Relaxed surfaces of CuSc5O8 (F-43m)

Miller indices refer to the conventional cell with roughly a = 8.8 Å. A slab's termination, or an adsorbate's site, needn't be the most stable one. Unless it was free, the lattice is the bulk crystal's, which may come from another functional.

A (100) slab (6 Cu, 48 O and 30 Sc atoms), relaxed in r2SCAN:
84
Lattice="8.8136 0 0 0 8.8136 0 0 0 28.1204" pbc="T T F"
Cu 0 0 8.295
O 3.391 0.99 8.563
O 7.555 1.258 8.573
O 0.99 3.391 8.562
O 7.824 5.423 8.562
O 1.258 7.555 8.573
O 5.423 7.824 8.563
Sc 5.441 1.104 8.667
O 5.686 3.127 8.697
Sc 7.709 3.373 8.666
Sc 1.104 5.441 8.666
O 3.127 5.686 8.697
Sc 3.373 7.709 8.667
Sc 2.205 2.205 9.6
Sc 6.609 6.609 9.6
O 5.627 1.206 10.662
O 7.608 3.187 10.662
Sc 5.515 3.299 10.701
Sc 3.298 5.515 10.701
O 1.206 5.626 10.662
O 3.187 7.607 10.662
O 1.027 1.027 10.831
Sc 7.686 1.128 10.758
O 3.377 3.377 10.824
O 5.437 5.437 10.824
Sc 1.128 7.685 10.758
O 7.787 7.787 10.831
Cu 0 4.407 11.946
Cu 4.407 0 11.952
O 7.778 1.036 12.88
O 5.44 3.374 12.888
O 3.374 5.44 12.888
O 1.036 7.778 12.88
Sc 1.132 1.13 12.977
Sc 3.285 3.282 12.97
Sc 5.529 5.531 12.97
Sc 7.681 7.684 12.977
O 3.19 1.216 13.074
O 1.216 3.191 13.074
O 7.598 5.623 13.074
O 5.623 7.597 13.074
Sc 6.599 2.203 14.06
Sc 2.214 6.61 14.06
O 1.216 1.216 15.046
O 3.19 3.191 15.047
O 5.623 5.623 15.047
O 7.598 7.597 15.046
Sc 3.285 1.124 15.15
Sc 1.132 3.277 15.144
Sc 7.681 5.536 15.144
Sc 5.529 7.689 15.15
O 5.44 1.033 15.232
O 7.778 3.371 15.241
O 1.036 5.442 15.241
O 3.374 7.78 15.232
Cu 0 0 16.174
Cu 4.407 4.407 16.169
O 3.377 1.03 17.297
O 1.027 3.38 17.289
O 7.787 5.433 17.289
O 5.437 7.784 17.297
Sc 5.515 1.108 17.419
Sc 7.686 3.278 17.363
Sc 1.128 5.535 17.363
Sc 3.298 7.705 17.419
O 7.608 1.219 17.459
O 5.627 3.201 17.458
O 3.187 5.613 17.458
O 1.206 7.594 17.459
Sc 2.205 2.202 18.521
Sc 6.609 6.611 18.521
O 5.686 1.279 19.424
O 3.127 7.534 19.424
Sc 7.709 1.034 19.454
O 7.555 3.148 19.547
Sc 5.441 3.302 19.453
Sc 3.373 5.511 19.453
O 1.258 5.665 19.547
Sc 1.104 7.779 19.454
O 0.99 1.016 19.558
O 3.391 3.417 19.558
O 5.423 5.397 19.558
O 7.824 7.797 19.558
Cu 0 4.407 19.825

A (100) slab (3 Cu, 24 O and 15 Sc atoms), relaxed in r2SCAN with the first 14 atoms held:
42
Lattice="6.2322 0 0 0 6.2322 0 0 0 27.088" pbc="T T F"
Cu 3.116 3.116 11.857
O 1.46 0 12.889
O 4.772 0 12.889
Sc 0 1.592 12.983
Sc 0 4.64 12.983
O 1.399 3.116 13.071
O 4.834 3.116 13.071
Sc 3.116 0 14.06
O 0 1.717 15.049
O 0 4.515 15.049
Sc 1.524 3.116 15.138
Sc 4.708 3.116 15.138
O 3.116 1.656 15.231
O 3.116 4.576 15.231
Cu 0 0 8.28
O 1.787 0 8.546
O 4.445 0 8.546
O 1.698 3.116 8.539
O 4.534 3.116 8.539
Sc 3.116 1.619 8.648
Sc 3.116 4.613 8.648
Sc 0 3.116 9.608
O 3.116 1.39 10.618
O 3.116 4.842 10.618
Sc 1.585 0 10.794
Sc 4.647 0 10.794
O 0 1.437 10.783
O 0 4.795 10.783
Cu 0 0 16.373
O 1.647 3.116 17.25
O 4.585 3.116 17.25
O 1.716 0 17.425
O 4.516 0 17.425
Sc 3.116 1.552 17.448
Sc 3.116 4.68 17.448
Sc 0 3.116 18.534
O 3.116 1.325 19.416
O 3.116 4.907 19.416
Sc 1.534 0 19.455
Sc 4.698 0 19.455
O 0 1.414 19.537
O 0 4.819 19.537
